Relaxed point defects in Rb2InAs7Ge4 (Cm)

Each is one defect in a periodic cell, named by the atoms that it adds and removes. Nearby atoms may have rearranged, and its site needn't be the most stable one. Unless it was free, the lattice is the bulk crystal's, which may come from another functional.

One interstitial Ge atom (As28Ge17In4Rb8, charge +4), relaxed in r2SCAN:
57
Lattice="8.3225 5.7508 -0.0347 8.3225 -9.5847 -0.0347 -0.0041 -3.8339 -12.5203" pbc="T T T"
Rb 16.598 -7.633 -12.414
Rb 8.275 -5.807 -12.364
Rb 8.223 -1.908 -12.353
Ge 12.76 -9.608 -11.635
Ge 12.624 -5.724 -11.646
Ge 4.441 -3.838 -11.572
Ge 4.25 -7.661 -11.498
As 11.202 -7.7 -11.265
As 2.895 -1.931 -11.285
As 2.828 -5.693 -11.204
As 11.046 -3.838 -11.219
Ge 6.27 -9.553 -10.937
Ge 6.404 -3.835 -9.955
Ge 6.4 -0.063 -9.977
Ge 14.608 -5.976 -9.88
Ge 6.24 -7.412 -9.767
Ge 3.318 -1.92 -8.861
Ge 11.612 -7.71 -8.841
Ge 3.222 -5.697 -8.795
Ge 11.51 -3.849 -8.814
As 13.93 -3.854 -8.475
As 5.72 -1.948 -8.486
As 14.007 -7.868 -8.438
As 5.607 -5.532 -8.324
As 10.455 -9.628 -7.855
As 1.964 -3.782 -7.943
As 10.486 -5.805 -7.783
As 10.446 -1.877 -7.814
Rb 7.932 -3.824 -6.258
Rb 7.804 -7.606 -6.168
Rb 16.035 -5.747 -6.236
Rb 7.752 -0.096 -6.209
In 11.887 -5.768 -5.506
In 2.909 -3.815 -5.482
In 11.77 -1.778 -5.501
In 3.436 -0.129 -5.496
As 13.495 -3.694 -4.874
As 5.185 1.763 -4.844
As 5.075 -5.279 -4.683
As 5.077 -2.382 -4.689
As 9.703 -9.664 -3.776
As 9.796 -5.753 -3.801
As 9.708 -1.824 -3.756
As 9.403 1.921 -3.544
Ge 12.759 -3.796 -2.568
Ge 4.452 1.861 -2.537
Ge 4.322 -5.65 -2.378
Ge 4.325 -2 -2.391
As 10.348 -7.748 -2.345
As 10.334 -3.76 -2.345
As 10.195 0.008 -2.161
As 1.879 -1.907 -2.142
As 13.753 -5.755 -1.425
As 13.73 -1.867 -1.369
As 5.438 -0.061 -1.355
As 5.39 -3.824 -1.153
Rb 8.704 -5.772 -0.377

One interstitial Ge atom (As28Ge17In4Rb8, charge -2), loosely relaxed in r2SCAN:
57
Lattice="8.3225 5.7508 -0.0347 8.3225 -9.5847 -0.0347 -0.0041 -3.8339 -12.5203" pbc="T T T"
Rb 8.341 -5.663 -12.366
Rb 0.023 -3.777 -12.382
Rb 8.3 -1.864 -12.439
Rb 8.25 -9.426 -12.227
Ge 12.726 -9.548 -11.585
Ge 12.701 -5.699 -11.564
Ge 4.417 -7.611 -11.515
Ge 4.424 -3.778 -11.526
As 11.201 -7.633 -11.193
As 2.894 -5.693 -11.158
As 11.201 -3.764 -11.184
As 2.877 -1.876 -11.156
Ge 6.408 -7.582 -9.97
Ge 14.714 -5.721 -10.049
Ge 6.436 -3.778 -9.985
Ge 6.417 0.029 -10.027
Ge 11.71 -7.635 -8.784
Ge 11.705 -3.791 -8.777
Ge 3.391 -5.689 -8.744
Ge 3.43 -1.873 -8.738
As 14.127 -7.657 -8.571
As 14.122 -3.785 -8.564
As 5.804 -5.672 -8.485
As 5.857 -1.87 -8.487
As 10.596 -9.549 -7.751
As 10.56 -5.711 -7.765
As 10.587 -1.86 -7.752
As 2.274 -3.783 -7.689
Rb 7.802 -7.627 -6.394
Rb 15.932 -5.785 -6.415
Rb 7.853 -3.8 -6.108
Rb 7.75 0.087 -6.114
In 11.882 -1.867 -5.413
In 11.648 -5.702 -5.291
In 3.539 -3.81 -5.331
In 3.517 -0.006 -5.34
As 13.434 -3.842 -4.779
As 5.216 -5.72 -4.723
As 5.218 -1.905 -4.716
As 5.049 1.984 -4.713
As 1.33 -0.688 -4.046
As 9.774 -1.763 -3.714
As 9.75 1.895 -3.634
As 9.589 -5.557 -3.525
As 8.575 -8.351 -3.189
Ge 12.737 -3.752 -2.463
Ge 4.476 -5.73 -2.421
Ge 4.471 -1.89 -2.42
Ge 4.263 1.961 -2.422
As 10.288 -3.564 -2.195
As 2.024 -2.017 -2.156
As 10.351 0.007 -2.184
Ge 10.242 -7.188 -1.809
As 13.748 -5.706 -1.327
As 13.815 -1.868 -1.255
As 5.43 0.07 -1.275
As 5.486 -3.805 -1.241

One interstitial Ge atom (As28Ge17In4Rb8, charge -4), loosely relaxed in r2SCAN:
57
Lattice="8.3225 5.7508 -0.0347 8.3225 -9.5847 -0.0347 -0.0041 -3.8339 -12.5203" pbc="T T T"
Rb 8.51 -9.616 -12.344
Rb 0.38 -3.733 -11.75
Ge 4.54 -7.747 -11.563
Ge 4.578 -3.877 -11.601
Ge 12.983 -9.353 -11.513
As 3.201 -1.791 -11.288
As 3.041 -5.802 -11.228
Ge 13.124 -5.817 -11.2
As 11.439 -3.935 -11.14
As 11.389 -7.577 -10.987
Ge 6.542 -7.704 -9.993
Ge 6.547 -3.84 -10.023
Ge 6.579 0.082 -9.813
Ge 14.918 -5.709 -9.541
Ge 3.458 -5.764 -8.815
Ge 3.527 -1.877 -8.847
Ge 11.736 -3.818 -8.719
Ge 11.776 -7.692 -8.615
As 5.903 -5.755 -8.56
As 5.938 -1.938 -8.485
As 14.132 -3.664 -8.332
As 14.191 -7.731 -8.222
As 2.254 -3.794 -7.977
As 10.479 -1.879 -7.894
As 10.644 -9.659 -7.702
As 10.592 -5.756 -7.692
Rb 15.856 -5.534 -6.082
Rb 7.861 0.014 -6.061
Rb 7.491 -7.67 -5.997
Rb 7.827 -3.929 -6.015
In 3.406 -3.707 -5.571
In 11.397 -1.92 -5.363
In 11.786 -5.977 -5.312
In 3.598 -0.009 -5.285
As 4.813 -5.767 -4.864
As 13.102 -3.812 -4.771
As 5.205 -1.998 -4.748
As 5.261 1.852 -4.576
As 9.555 2.361 -4.047
As 9.643 -6.451 -3.786
As 9.773 -9.625 -3.694
As 9.401 -1.833 -3.569
As 9.581 -4.259 -2.733
Ge 12.211 0.152 -2.677
Ge 12.022 -3.92 -2.619
As 9.796 0.471 -2.593
Ge 4.471 -2.091 -2.44
As 1.982 -1.967 -2.269
Ge 4.673 1.981 -2.182
As 10.495 -7.963 -2.128
As 5.396 -4.086 -1.368
As 11.996 -1.862 -1.432
As 5.576 -0.231 -1.324
As 13.92 -4.851 -1.173
Ge 14.314 -2.323 -0.816
Rb 8.626 -1.907 -0.079
Rb 7.955 2.125 -0.114

One interstitial Ge atom (As28Ge17In4Rb8, charge -1, atomic moments summing to 0.5 μB), loosely relaxed in r2SCAN:
57
Lattice="8.3225 5.7508 -0.0347 8.3225 -9.5847 -0.0347 -0.0041 -3.8339 -12.5203" pbc="T T T"
Rb 8.292 -1.88 -12.4
Rb 8.331 -5.671 -12.35
Rb 0.03 -3.781 -12.347
Rb 8.243 -9.428 -12.152
Ge 12.735 -9.551 -11.582
Ge 12.723 -5.708 -11.563
Ge 4.415 -7.613 -11.522
Ge 4.417 -3.786 -11.514
As 11.212 -7.634 -11.198
As 2.889 -5.7 -11.154
As 11.212 -3.777 -11.193
As 2.883 -1.877 -11.147
Ge 6.391 -7.575 -9.961
Ge 14.72 -5.733 -10.032
Ge 6.427 -3.782 -9.977
Ge 6.411 0.029 -10.009
Ge 11.697 -7.638 -8.787
Ge 11.705 -3.78 -8.783
Ge 3.371 -5.693 -8.738
Ge 3.413 -1.878 -8.734
As 14.109 -7.662 -8.559
As 14.117 -3.788 -8.558
As 5.781 -5.669 -8.48
As 5.836 -1.872 -8.484
As 10.553 -9.555 -7.777
As 10.561 -5.704 -7.776
As 2.248 -3.78 -7.694
As 10.573 -1.865 -7.743
Rb 7.783 -7.608 -6.427
Rb 15.915 -5.807 -6.417
Rb 7.823 -3.76 -6.15
Rb 7.753 0.07 -6.11
In 11.889 -1.865 -5.416
In 3.464 -0.018 -5.371
In 11.699 -5.673 -5.34
In 3.522 -3.829 -5.34
As 13.461 -3.827 -4.77
As 5.215 -5.715 -4.725
As 5.168 -1.898 -4.732
As 4.993 1.958 -4.707
As 1.264 -0.736 -4.006
As 9.764 -1.777 -3.728
As 9.616 -5.476 -3.61
As 9.745 1.858 -3.621
As 8.7 -8.267 -3.237
Ge 12.768 -3.763 -2.453
Ge 4.51 -5.728 -2.415
Ge 4.484 -1.896 -2.421
Ge 4.293 1.965 -2.396
As 10.308 -3.593 -2.206
As 10.384 -0.017 -2.185
As 2.04 -2.035 -2.135
Ge 10.266 -7.089 -1.84
As 13.781 -5.711 -1.317
As 13.84 -1.877 -1.257
As 5.42 0.064 -1.263
As 5.513 -3.8 -1.237

One interstitial As atom (As29Ge16In4Rb8, charge +1), loosely relaxed in r2SCAN:
57
Lattice="8.3225 5.7508 -0.0347 8.3225 -9.5847 -0.0347 -0.0041 -3.8339 -12.5203" pbc="T T T"
Rb 8.363 -1.925 -12.444
Rb 8.288 -9.566 -12.342
Rb 8.249 -5.827 -12.225
Rb 8.289 1.982 -12.163
Ge 12.735 -9.601 -11.588
Ge 12.713 -5.738 -11.58
Ge 4.336 -7.663 -11.476
Ge 4.403 -3.85 -11.505
As 11.205 -7.676 -11.268
As 11.151 -3.847 -11.203
As 2.874 -1.924 -11.203
As 2.838 -5.738 -11.129
Ge 6.35 -7.661 -9.964
Ge 14.687 -5.709 -10.036
Ge 6.391 -3.846 -9.959
Ge 6.377 -0.066 -10
Ge 11.684 -7.676 -8.857
Ge 11.652 -3.844 -8.8
Ge 3.317 -1.93 -8.769
Ge 3.342 -5.752 -8.716
As 14.083 -7.677 -8.61
As 5.759 -5.75 -8.467
As 14.047 -3.81 -8.542
As 5.716 -1.965 -8.497
As 10.514 -9.564 -7.812
As 10.57 -5.779 -7.771
As 2.079 -3.837 -7.821
As 10.492 -1.939 -7.78
Rb 16.035 -5.681 -6.655
Rb 7.686 -0.087 -6.608
Rb 7.763 -7.629 -6.24
Rb 7.689 -3.833 -6.144
In 11.954 -5.779 -5.498
In 11.715 -1.988 -5.418
In 3.398 0.081 -5.4
In 2.93 -3.811 -5.287
As 13.561 -3.784 -4.794
As 4.871 -5.626 -4.741
As 4.882 -2.018 -4.734
As 5.285 1.839 -4.745
As 9.841 -5.76 -3.801
As 9.185 0.736 -3.788
As 9.169 3.132 -3.803
As 9.689 -9.314 -3.597
As 9.681 -2.171 -3.588
Ge 12.82 -3.869 -2.487
Ge 4.344 -1.878 -2.383
Ge 12.65 -0.027 -2.431
Ge 4.52 1.938 -2.443
As 10.391 -7.459 -2.174
As 10.374 -4.046 -2.186
As 1.94 -1.503 -1.978
As 10.253 -0.405 -2.003
As 13.871 -5.749 -1.294
As 13.791 -1.911 -1.318
As 5.291 -3.837 -1.243
As 5.48 -0.009 -1.245

One interstitial As atom (As29Ge16In4Rb8, charge +3), loosely relaxed in r2SCAN:
57
Lattice="8.3225 5.7508 -0.0347 8.3225 -9.5847 -0.0347 -0.0041 -3.8339 -12.5203" pbc="T T T"
Rb 8.342 1.957 -12.285
Rb 8.405 -1.968 -12.22
Rb 8.312 -5.742 -12.091
Ge 12.671 -9.602 -11.557
Ge 12.883 -5.723 -11.559
Ge 4.499 -3.876 -11.569
Rb 8.442 -9.563 -11.451
Ge 4.458 -7.659 -11.413
As 11.273 -7.596 -11.25
As 2.908 -2.005 -11.281
As 2.923 -5.743 -11.237
As 11.293 -3.856 -11.232
Ge 6.426 -0.044 -10.053
Ge 14.761 -5.811 -9.883
Ge 6.429 -3.861 -9.925
Ge 6.365 -7.612 -9.781
Ge 3.334 -1.955 -8.876
Ge 11.69 -7.694 -8.832
Ge 3.32 -5.718 -8.826
Ge 11.691 -3.862 -8.814
As 14.082 -7.773 -8.552
As 5.742 -1.924 -8.551
As 5.69 -5.685 -8.381
As 14.066 -3.871 -8.439
As 10.493 -9.639 -7.911
As 2.036 -3.817 -7.937
As 10.497 -1.898 -7.902
As 10.557 -5.79 -7.803
Rb 7.79 -7.72 -6.351
Rb 7.987 -3.867 -6.365
Rb 15.969 -5.835 -6.32
Rb 7.759 -0.064 -6.326
In 11.728 -1.696 -5.558
In 3.493 -0.272 -5.574
In 11.866 -5.82 -5.491
In 2.999 -3.819 -5.493
As 13.411 -3.648 -4.903
As 5.135 1.693 -4.84
As 5.18 -5.261 -4.67
As 5.216 -2.464 -4.671
As 9.661 -6.163 -3.936
As 1.391 -0.515 -3.905
As 9.66 -1.634 -3.803
As 9.524 1.956 -3.545
As 10.027 -8.124 -2.559
Ge 12.831 -3.43 -2.579
Ge 4.196 1.621 -2.622
Ge 4.492 -2.049 -2.351
Ge 4.473 -5.616 -2.335
As 10.282 0.066 -2.169
As 2.03 -1.998 -2.115
As 10.536 -2.876 -1.93
As 10.108 -5.298 -1.771
As 12.565 -5.708 -1.538
As 5.494 -0.02 -1.351
As 14.037 -1.729 -1.295
As 5.575 -3.832 -1.103

One interstitial As atom (As29Ge16In4Rb8, charge -1), loosely relaxed in r2SCAN:
57
Lattice="8.3225 5.7508 -0.0347 8.3225 -9.5847 -0.0347 -0.0041 -3.8339 -12.5203" pbc="T T T"
Rb 8.282 -9.552 -12.367
Rb 8.209 -5.79 -12.423
Rb 8.312 1.898 -12.38
Rb 8.198 -2.011 -12.242
Ge 4.309 -7.681 -11.556
Ge 12.703 -5.765 -11.582
Ge 12.642 -9.6 -11.533
Ge 4.29 -3.853 -11.533
As 11.152 -7.653 -11.194
As 2.776 -5.777 -11.161
As 11.143 -3.871 -11.226
As 2.787 -1.931 -11.135
Ge 6.32 -7.67 -10.04
Ge 14.69 -5.778 -10.035
Ge 6.307 -3.865 -10.013
Ge 6.339 -0.02 -9.984
Ge 11.662 -7.668 -8.786
Ge 3.289 -5.774 -8.76
Ge 11.644 -3.864 -8.815
Ge 3.324 -1.951 -8.737
As 14.057 -3.842 -8.587
As 14.072 -7.694 -8.534
As 5.702 -5.757 -8.54
As 5.744 -1.949 -8.502
As 10.517 -9.594 -7.794
As 2.122 -3.868 -7.758
As 10.512 -1.957 -7.763
As 10.529 -5.757 -7.732
Rb 7.625 -7.585 -6.474
Rb 16.079 -5.78 -6.466
Rb 7.674 -3.856 -6.142
Rb 7.654 -0.048 -6.126
In 11.825 -5.727 -5.388
In 11.835 -1.97 -5.44
In 3.395 0.094 -5.369
In 3.281 -3.912 -5.348
As 5.066 -5.738 -4.766
As 13.53 -3.838 -4.789
As 4.89 -1.95 -4.772
As 5.145 1.927 -4.724
As 9.541 -8.823 -4.054
As 9.73 -2.033 -3.726
As 9.721 -5.613 -3.638
As 9.557 1.631 -3.588
As 8.438 4.603 -3.202
Ge 12.819 -3.835 -2.477
Ge 4.192 -1.949 -2.472
Ge 12.694 -0.065 -2.49
Ge 4.37 1.949 -2.44
As 10.254 -7.47 -2.187
As 10.363 -3.776 -2.172
As 10.26 -0.253 -2.186
As 1.812 -2.398 -1.981
As 5.312 -3.839 -1.31
As 13.812 -1.915 -1.291
As 5.257 -0.051 -1.297
As 13.745 -5.774 -1.236

One interstitial As atom (As29Ge16In4Rb8, charge -3), loosely relaxed in r2SCAN:
57
Lattice="8.3225 5.7508 -0.0347 8.3225 -9.5847 -0.0347 -0.0041 -3.8339 -12.5203" pbc="T T T"
Rb 8.383 -9.61 -12.49
Rb 8.322 -1.828 -12.485
Rb 8.456 -5.711 -12.385
Rb 8.301 1.926 -12.321
Ge 12.696 -9.562 -11.598
Ge 4.616 -7.6 -11.643
Ge 12.612 -5.702 -11.589
Ge 4.57 -3.818 -11.591
As 11.27 -3.617 -11.426
As 3.053 -5.725 -11.245
As 2.969 -1.961 -11.184
As 11.138 -7.669 -11.144
Ge 14.633 -5.701 -10.08
Ge 6.628 -3.849 -10.068
Ge 6.446 -0.006 -10.097
Ge 6.515 -7.772 -9.953
Ge 11.435 -3.662 -8.995
As 9.475 -5.009 -8.897
Ge 11.698 -7.868 -8.75
Ge 3.551 -5.705 -8.82
Ge 3.561 -2.024 -8.804
As 14.141 -7.679 -8.626
As 13.878 -3.875 -8.561
As 5.978 -1.946 -8.582
As 5.967 -5.753 -8.546
As 10.522 -1.698 -7.907
As 10.625 -9.841 -7.838
As 2.35 -3.856 -7.825
As 10.175 -6.647 -7.354
Rb 15.967 -5.725 -6.271
Rb 7.78 0.068 -6.264
Rb 7.934 -3.893 -5.898
Rb 7.461 -7.85 -5.803
In 3.544 -0.047 -5.461
In 3.55 -3.803 -5.448
In 11.603 -1.809 -5.447
In 11.482 -5.868 -5.21
As 5.09 -5.773 -4.756
As 13.076 -3.864 -4.82
As 5.238 -1.915 -4.816
As 5.057 1.949 -4.739
As 1.445 -0.149 -3.756
As 9.757 2.039 -3.803
As 9.577 -1.557 -3.691
As 9.545 -6.018 -3.364
Ge 4.383 -5.69 -2.452
Ge 12.288 -3.789 -2.526
As 9.846 -3.72 -2.46
Ge 4.547 -1.89 -2.503
Ge 4.354 1.852 -2.436
As 2.07 -1.909 -2.269
As 10.251 0.256 -2.292
As 10.258 -8.036 -2.181
As 13.526 -5.667 -1.407
As 5.612 -3.806 -1.39
As 13.56 -1.969 -1.364
As 5.589 0.019 -1.334

Rb in place of one In atom (As28Ge16In3Rb9, charge -1, atomic moments summing to 0.6 μB), relaxed in r2SCAN:
56
Lattice="8.3225 5.7508 -0.0347 8.3225 -9.5847 -0.0347 -0.0041 -3.8339 -12.5203" pbc="T T T"
Rb 8.285 -9.572 -12.394
Rb 8.309 -5.738 -12.341
Rb 8.251 -1.948 -12.159
Rb 8.387 1.902 -12.13
Ge 12.767 -9.558 -11.615
Ge 4.315 -3.835 -11.554
Ge 4.466 -7.703 -11.532
Ge 12.704 -5.758 -11.539
As 2.878 -5.859 -11.305
As 2.863 -1.825 -11.316
As 11.197 -7.684 -11.222
As 11.211 -3.824 -11.2
Ge 14.701 -5.734 -9.995
Ge 6.371 -7.609 -9.884
Ge 6.261 -3.863 -9.948
Ge 6.34 -0.063 -9.902
Ge 3.14 -5.701 -8.883
Ge 3.14 -1.976 -8.897
Ge 11.671 -7.692 -8.798
Ge 11.681 -3.823 -8.777
As 1.577 -3.837 -8.583
As 14.08 -7.67 -8.519
As 14.09 -3.829 -8.491
As 5.565 -1.974 -8.473
As 5.565 -5.714 -8.443
As 10.524 -5.759 -7.795
As 10.513 -1.91 -7.758
As 10.534 -9.606 -7.749
Rb 7.766 -3.833 -6.287
Rb 7.742 -0.023 -6.257
Rb 7.81 -7.654 -6.223
Rb 16.062 -5.743 -6.211
Rb 2.831 -3.817 -5.569
In 11.825 -5.741 -5.463
In 11.89 -1.781 -5.447
In 3.61 -0.13 -5.413
As 13.47 -3.786 -4.816
As 5.154 1.901 -4.774
As 5.33 -5.726 -4.652
As 5.348 -1.954 -4.629
As 9.787 -9.609 -3.767
As 9.706 -5.727 -3.772
As 9.766 -1.867 -3.728
As 9.034 1.91 -3.015
Ge 12.734 -3.804 -2.508
Ge 4.403 1.912 -2.469
Ge 4.441 -5.71 -2.447
Ge 4.42 -1.965 -2.439
As 10.26 -7.664 -2.289
As 10.283 -3.822 -2.276
As 1.936 -1.856 -2.081
As 10.291 -0.038 -2.099
As 13.777 -5.729 -1.37
As 5.501 -3.844 -1.251
As 13.722 -1.908 -1.285
As 5.382 -0.009 -1.271

Rb in place of one Ge atom (As28Ge15In4Rb9, charge +1), loosely relaxed in r2SCAN:
56
Lattice="8.3225 5.7508 -0.0347 8.3225 -9.5847 -0.0347 -0.0041 -3.8339 -12.5203" pbc="T T T"
Rb 8.33 -9.588 -12.192
Rb 8.317 1.909 -12.242
Ge 4.349 -7.634 -11.561
Ge 12.681 -5.756 -11.586
Ge 12.692 -9.618 -11.543
Ge 4.696 -3.872 -11.407
As 11.169 -7.675 -11.228
As 2.907 -5.682 -11.239
As 11.166 -3.828 -11.227
As 2.959 -2.018 -11.205
Ge 14.683 -5.767 -10.059
Ge 6.293 -7.561 -9.934
Ge 6.308 -0.079 -9.864
Rb 7.948 -3.902 -9.554
Ge 11.648 -7.674 -8.815
Ge 3.221 -5.756 -8.798
Ge 11.702 -3.824 -8.81
Ge 3.26 -1.928 -8.77
As 14.131 -3.854 -8.551
As 14.082 -7.615 -8.504
As 5.541 -5.997 -8.202
As 5.575 -1.683 -8.145
As 10.402 -9.56 -7.857
As 10.523 -5.732 -7.796
As 2.042 -3.839 -7.806
As 10.425 -1.967 -7.813
Rb 16.057 -5.736 -6.19
Rb 7.768 -7.691 -6.127
Rb 7.775 0.05 -6.103
Rb 7.69 -3.841 -5.79
In 3.32 -3.835 -5.471
In 11.722 -1.942 -5.48
In 3.353 0.04 -5.459
In 11.763 -5.753 -5.428
As 5.019 -1.926 -4.922
As 5.025 -5.728 -4.844
As 13.42 -3.82 -4.806
As 5.085 1.893 -4.782
As 9.635 -9.561 -3.676
As 9.675 -5.767 -3.681
As 9.658 -1.912 -3.685
As 9.631 1.935 -3.679
Ge 4.38 -5.762 -2.497
Ge 12.715 -3.835 -2.499
Ge 4.407 -1.884 -2.539
Ge 4.38 1.905 -2.47
As 10.259 -7.666 -2.179
As 10.274 -3.85 -2.212
As 1.973 -1.886 -2.189
As 10.272 0.011 -2.216
As 13.694 -5.752 -1.314
As 5.367 -3.838 -1.334
As 13.714 -1.912 -1.333
As 5.404 -0.002 -1.337
Rb 8.138 -1.999 -0.263
Rb 8.17 2.023 -0.215

Rb in place of one Ge atom (As28Ge15In4Rb9, charge -1), loosely relaxed in r2SCAN:
56
Lattice="8.3225 5.7508 -0.0347 8.3225 -9.5847 -0.0347 -0.0041 -3.8339 -12.5203" pbc="T T T"
Rb 16.562 -7.639 -12.464
Rb 8.306 -5.776 -12.414
Rb 8.46 -9.522 -12.171
Rb 8.433 -1.944 -12.117
Ge 12.871 -9.659 -11.537
Ge 4.371 -7.662 -11.501
Ge 12.884 -5.689 -11.508
Ge 4.456 -3.815 -11.529
As 11.346 -7.663 -11.328
As 11.189 -3.881 -11.318
As 2.891 -5.7 -11.197
As 2.931 -1.916 -11.118
Ge 6.413 -3.872 -9.923
Ge 6.307 -7.677 -9.816
Ge 6.429 0.063 -9.846
Ge 14.709 -5.768 -9.728
Ge 11.594 -7.697 -8.889
Ge 11.287 -3.827 -8.906
Ge 3.275 -5.727 -8.787
Ge 3.404 -1.941 -8.709
As 13.962 -7.682 -8.358
As 5.678 -5.741 -8.415
As 13.672 -3.841 -8.443
As 5.821 -1.929 -8.445
As 10.291 -5.829 -7.933
As 10.285 -1.837 -7.883
As 10.539 -9.609 -7.758
As 2.228 -3.836 -7.666
Rb 7.877 -7.65 -6.253
Rb 16.274 -5.845 -6.15
Rb 7.675 -3.853 -6.193
Rb 7.651 0.045 -6.106
As 13.544 -3.85 -6.032
In 11.726 -5.789 -5.66
In 11.757 -1.885 -5.629
In 3.535 -3.9 -5.317
In 3.501 0.048 -5.34
As 5.1 -1.915 -4.688
As 5.099 2.033 -4.669
As 5.134 -5.874 -4.625
As 9.623 -5.875 -3.877
As 9.629 -1.803 -3.895
As 9.706 -9.538 -3.65
As 9.735 1.876 -3.652
As 8.784 -3.839 -2.864
Rb 12.313 -3.86 -2.577
Ge 4.353 -1.914 -2.383
Ge 4.482 -5.793 -2.276
Ge 4.48 1.956 -2.317
As 10.326 -7.63 -2.193
As 1.916 -1.916 -2.16
As 10.315 -0.037 -2.212
As 5.443 -0.042 -1.293
As 5.405 -3.777 -1.232
As 14.102 -1.627 -1.041
As 5.786 3.498 -1.015

Rb in place of one Ge atom (As28Ge15In4Rb9, charge -3), loosely relaxed in r2SCAN:
56
Lattice="8.3225 5.7508 -0.0347 8.3225 -9.5847 -0.0347 -0.0041 -3.8339 -12.5203" pbc="T T T"
Rb 16.536 -7.654 -12.54
Rb 8.35 -5.749 -12.432
Rb 8.42 -9.531 -12.277
Rb 8.499 -1.955 -12.092
Ge 12.881 -5.693 -11.596
Ge 12.881 -9.671 -11.543
Ge 4.373 -7.646 -11.547
Ge 4.437 -3.821 -11.547
As 11.335 -7.677 -11.287
As 2.88 -5.697 -11.18
As 11.257 -3.876 -11.182
As 2.925 -1.909 -11.138
Ge 6.39 -7.635 -10.057
Ge 14.78 -5.79 -9.991
Ge 6.407 -3.854 -9.972
Ge 6.451 0.041 -9.874
Ge 11.675 -7.652 -8.852
Ge 3.337 -5.749 -8.764
Ge 11.737 -3.837 -8.783
Ge 3.384 -1.933 -8.728
As 14.189 -3.813 -8.572
As 14.067 -7.635 -8.45
As 5.756 -5.773 -8.515
As 5.807 -1.935 -8.469
As 10.482 -5.755 -7.868
As 10.489 -1.922 -7.85
As 10.555 -9.578 -7.783
As 2.2 -3.835 -7.713
Rb 7.706 -3.875 -6.296
Rb 7.66 -7.713 -6.226
Rb 7.678 0.053 -6.197
Rb 16.024 -5.709 -6.14
In 11.744 -5.701 -5.468
In 3.457 -3.865 -5.353
In 11.746 -1.975 -5.438
In 3.483 0.039 -5.364
As 13.413 -3.841 -5.104
As 5.081 -1.923 -4.755
As 5.066 -5.794 -4.716
As 5.085 1.973 -4.697
As 9.502 -5.962 -3.852
As 9.507 -1.731 -3.846
As 9.701 -9.548 -3.663
As 9.673 1.911 -3.664
As 8.639 -3.851 -2.939
Ge 4.341 -1.918 -2.454
Ge 4.431 -5.783 -2.387
Ge 4.476 1.932 -2.362
As 10.305 -7.672 -2.181
As 1.905 -1.911 -2.169
As 10.267 0.024 -2.196
Rb 11.913 -3.947 -2.138
As 5.347 -3.794 -1.297
As 5.419 -0.063 -1.312
As 14.027 -1.641 -1.17
As 5.797 3.443 -1.016

Rb in place of one As atom (As27Ge16In4Rb9, charge +2), loosely relaxed in r2SCAN:
56
Lattice="8.3225 5.7508 -0.0347 8.3225 -9.5847 -0.0347 -0.0041 -3.8339 -12.5203" pbc="T T T"
Rb 8.352 -9.581 -12.319
Rb 8.344 1.899 -12.301
Ge 12.647 -9.517 -11.604
Ge 4.407 -7.903 -11.591
Ge 12.752 -5.517 -11.629
Ge 4.287 -3.907 -11.594
As 11.174 -7.465 -11.224
As 2.834 -5.954 -11.191
As 2.819 -1.914 -11.206
Rb 9.789 -3.868 -10.422
Ge 6.39 -7.652 -10.057
Ge 14.709 -5.749 -10.071
Ge 6.313 -3.851 -10.127
Ge 6.373 -0.014 -10.092
Ge 11.775 -7.639 -8.827
Ge 3.43 -5.772 -8.799
Ge 3.369 -1.921 -8.809
As 14.182 -7.67 -8.586
As 5.842 -5.752 -8.559
As 5.79 -1.936 -8.601
As 6.225 -9.573 -8.497
As 10.572 -9.555 -7.85
As 2.216 -3.863 -7.827
Ge 12.225 -3.821 -7.756
As 10.638 -1.948 -7.766
As 10.672 -5.717 -7.723
Rb 7.734 -3.823 -6.161
Rb 7.753 -0.011 -6.239
Rb 7.828 -7.624 -6.107
Rb 16.136 -5.798 -6.122
In 3.434 -3.837 -5.451
In 3.473 0.004 -5.443
In 11.738 -5.838 -5.271
In 11.669 -1.826 -5.304
As 13.362 -3.806 -4.87
As 5.102 -5.748 -4.808
As 5.094 -1.938 -4.81
As 5.131 1.895 -4.721
As 9.67 -9.578 -3.758
As 9.678 1.875 -3.696
As 9.604 -5.726 -3.643
As 9.586 -1.886 -3.603
Ge 4.428 -5.761 -2.516
Ge 12.676 -3.783 -2.521
Ge 4.343 -1.942 -2.527
Ge 4.311 1.915 -2.464
As 10.197 -7.695 -2.209
As 10.253 -3.826 -2.169
As 1.917 -1.901 -2.228
As 10.317 0.02 -2.155
As 13.624 -5.714 -1.362
As 13.776 -1.904 -1.355
As 5.368 -3.853 -1.333
As 5.29 -0.02 -1.325
Rb 7.957 -1.998 -0.292
Rb 7.957 2.03 -0.349
